Relaxed surfaces of Sr2Rh3 (Cmce)

Miller indices refer to the conventional cell with roughly a = 5.3 Å, b = 10.5 Å, c = 8.0 Å. A slab's termination, or an adsorbate's site, needn't be the most stable one. Unless it was free, the lattice is the bulk crystal's, which may come from another functional.

A (010) slab (12 Rh and 8 Sr atoms), relaxed in RPBE:
20
Lattice="5.4766 0 0 0 8.0896 0 0 0 24.1248" pbc="T T F"
Sr 2.738 0.543 7.711
Sr 0 3.501 7.711
Rh 1.369 6.067 8.58
Rh 4.107 6.067 8.58
Rh 0 0 9.405
Rh 2.738 4.044 9.405
Rh 1.369 2.022 10.192
Rh 4.107 2.022 10.192
Sr 0 4.842 11.123
Sr 2.738 7.292 11.123
Sr 0 0.797 13.002
Sr 2.738 3.247 13.002
Rh 1.369 6.067 13.933
Rh 4.107 6.067 13.933
Rh 2.738 0 14.72
Rh 0 4.045 14.72
Rh 1.369 2.022 15.544
Rh 4.107 2.022 15.544
Sr 2.738 4.588 16.414
Sr 0 7.546 16.414

A (010) slab with H added as an adsorbate (1 H, 24 Rh and 16 Sr atoms), relaxed in RPBE with the first 20 atoms held:
41
Lattice="5.4766 8.0896 0 -5.4766 8.0896 0 0 0 24.1248" pbc="T T F"
Sr 0 3.501 6.461
Sr -2.738 8.633 6.461
Sr 2.738 8.633 6.461
Sr 0 11.591 6.461
Rh -4.107 6.067 7.33
Rh -1.369 6.067 7.33
Rh 1.369 6.067 7.33
Rh 4.107 6.067 7.33
Rh 0 0 8.155
Rh -2.738 4.044 8.155
Rh 2.738 4.044 8.155
Rh 0 8.09 8.155
Rh -1.369 2.022 8.942
Rh 1.369 2.022 8.942
Rh -1.369 10.112 8.942
Rh 1.369 10.112 8.942
Sr 0 4.842 9.873
Sr -2.738 7.292 9.873
Sr 2.738 7.292 9.873
Sr 0 12.932 9.873
Sr -0.009 0.787 11.737
Sr -0.009 8.877 11.739
Sr -2.746 11.327 11.801
Sr 2.728 11.338 11.752
Rh -4.114 6.085 12.669
Rh -1.388 6.086 12.665
Rh 1.353 6.072 12.673
Rh 4.099 6.072 12.674
Rh 2.723 8.1 13.443
Rh -0.043 4.077 13.504
Rh -2.753 8.101 13.492
Rh 0.015 12.165 13.511
Rh 1.343 10.106 14.283
Rh 4.101 10.108 14.277
Rh 1.325 2.035 14.383
Rh -1.36 10.125 14.39
Sr 2.722 4.67 15.127
Sr -0.028 7.534 15.149
Sr -0.005 15.626 15.15
Sr -2.753 4.586 15.162
H -2.758 10.191 15.466

A (010) slab with CH3 added as an adsorbate (1 C, 3 H, 24 Rh and 16 Sr atoms), relaxed in RPBE with the first 20 atoms held:
44
Lattice="5.4766 8.0896 0 -5.4766 8.0896 0 0 0 24.1248" pbc="T T F"
Sr 0 3.501 6.461
Sr -2.738 8.633 6.461
Sr 2.738 8.633 6.461
Sr 0 11.591 6.461
Rh -4.107 6.067 7.33
Rh -1.369 6.067 7.33
Rh 1.369 6.067 7.33
Rh 4.107 6.067 7.33
Rh 0 0 8.155
Rh -2.738 4.044 8.155
Rh 2.738 4.044 8.155
Rh 0 8.09 8.155
Rh -1.369 2.022 8.942
Rh 1.369 2.022 8.942
Rh -1.369 10.112 8.942
Rh 1.369 10.112 8.942
Sr 0 4.842 9.873
Sr -2.738 7.292 9.873
Sr 2.738 7.292 9.873
Sr 0 12.932 9.873
Sr 0 8.84 11.718
Sr 0 0.86 11.813
Sr -2.75 11.358 11.754
Sr 2.75 11.358 11.754
Rh -4.136 6.115 12.64
Rh 4.136 6.115 12.64
Rh -1.415 6.045 12.727
Rh 1.415 6.045 12.727
Rh 0 12.066 13.22
Rh -2.775 8.102 13.508
Rh 2.775 8.102 13.508
Rh 0 4.098 13.565
Rh -1.329 10.082 14.223
Rh 1.329 10.082 14.223
Rh -1.451 2.149 14.336
Rh 1.451 2.149 14.336
Sr 0 7.436 15.131
Sr -2.267 12.759 15.25
Sr 2.267 12.759 15.25
Sr 0 15.793 15.284
C 0 13.644 17.119
H 0 12.543 17.275
H -0.863 13.999 17.731
H 0.863 13.999 17.731

A (010) slab with CH3 added as an adsorbate (1 C, 3 H, 24 Rh and 16 Sr atoms), relaxed in RPBE with the first 20 atoms held:
44
Lattice="5.4766 8.0896 0 -5.4766 8.0896 0 0 0 24.1248" pbc="T T F"
Sr 0 3.501 6.461
Sr -2.738 8.633 6.461
Sr 2.738 8.633 6.461
Sr 0 11.591 6.461
Rh -4.107 6.067 7.33
Rh -1.369 6.067 7.33
Rh 1.369 6.067 7.33
Rh 4.107 6.067 7.33
Rh 0 0 8.155
Rh -2.738 4.044 8.155
Rh 2.738 4.044 8.155
Rh 0 8.09 8.155
Rh -1.369 2.022 8.942
Rh 1.369 2.022 8.942
Rh -1.369 10.112 8.942
Rh 1.369 10.112 8.942
Sr 0 4.842 9.873
Sr -2.738 7.292 9.873
Sr 2.738 7.292 9.873
Sr 0 12.932 9.873
Sr 0.015 8.877 11.726
Sr -2.753 11.346 11.727
Sr -0.014 0.798 11.781
Sr 2.754 11.335 11.785
Rh -4.106 6.066 12.637
Rh -1.383 6.054 12.693
Rh 1.369 6.068 12.712
Rh -1.351 14.169 12.695
Rh -2.739 8.122 13.368
Rh 0.003 12.101 13.371
Rh -0.039 4.066 13.533
Rh 2.778 8.065 13.533
Rh -1.37 10.113 14.232
Rh -1.366 2.019 14.338
Rh -4.082 10.144 14.258
Rh 1.347 10.077 14.26
Sr 2.796 4.606 15.146
Sr -0.064 7.53 15.148
Sr -2.938 4.615 15.295
Sr 0.212 15.612 15.289
C 1.307 14.167 17.356
H 0.256 14.008 17.699
H -3.885 7.063 17.785
H -3.61 5.355 17.991

A (010) slab with CH3 added as an adsorbate (1 C, 3 H, 24 Rh and 16 Sr atoms), relaxed in RPBE with the first 20 atoms held:
44
Lattice="5.4766 8.0896 0 -5.4766 8.0896 0 0 0 24.1248" pbc="T T F"
Sr 0 3.501 6.461
Sr -2.738 8.633 6.461
Sr 2.738 8.633 6.461
Sr 0 11.591 6.461
Rh -4.107 6.067 7.33
Rh -1.369 6.067 7.33
Rh 1.369 6.067 7.33
Rh 4.107 6.067 7.33
Rh 0 0 8.155
Rh -2.738 4.044 8.155
Rh 2.738 4.044 8.155
Rh 0 8.09 8.155
Rh -1.369 2.022 8.942
Rh 1.369 2.022 8.942
Rh -1.369 10.112 8.942
Rh 1.369 10.112 8.942
Sr 0 4.842 9.873
Sr -2.738 7.292 9.873
Sr 2.738 7.292 9.873
Sr 0 12.932 9.873
Sr 2.738 11.384 11.72
Sr 0.011 0.776 11.756
Sr -0.011 8.866 11.756
Sr -2.738 11.278 11.813
Rh 1.399 6.024 12.644
Rh 4.077 6.024 12.644
Rh -1.328 6.092 12.728
Rh 1.328 14.182 12.728
Rh 2.738 8.159 13.235
Rh 0.035 4.038 13.502
Rh -0.035 12.128 13.502
Rh -2.738 8.042 13.57
Rh 1.406 10.147 14.225
Rh 4.07 10.147 14.225
Rh 1.292 1.909 14.334
Rh -1.292 9.999 14.334
Sr -2.738 4.694 15.135
Sr 0.447 7.476 15.247
Sr 5.03 7.476 15.247
Sr 2.738 4.451 15.288
C 2.738 6.5 17.232
H 1.881 7.093 17.629
H 3.596 7.093 17.629
H 2.738 5.61 17.907
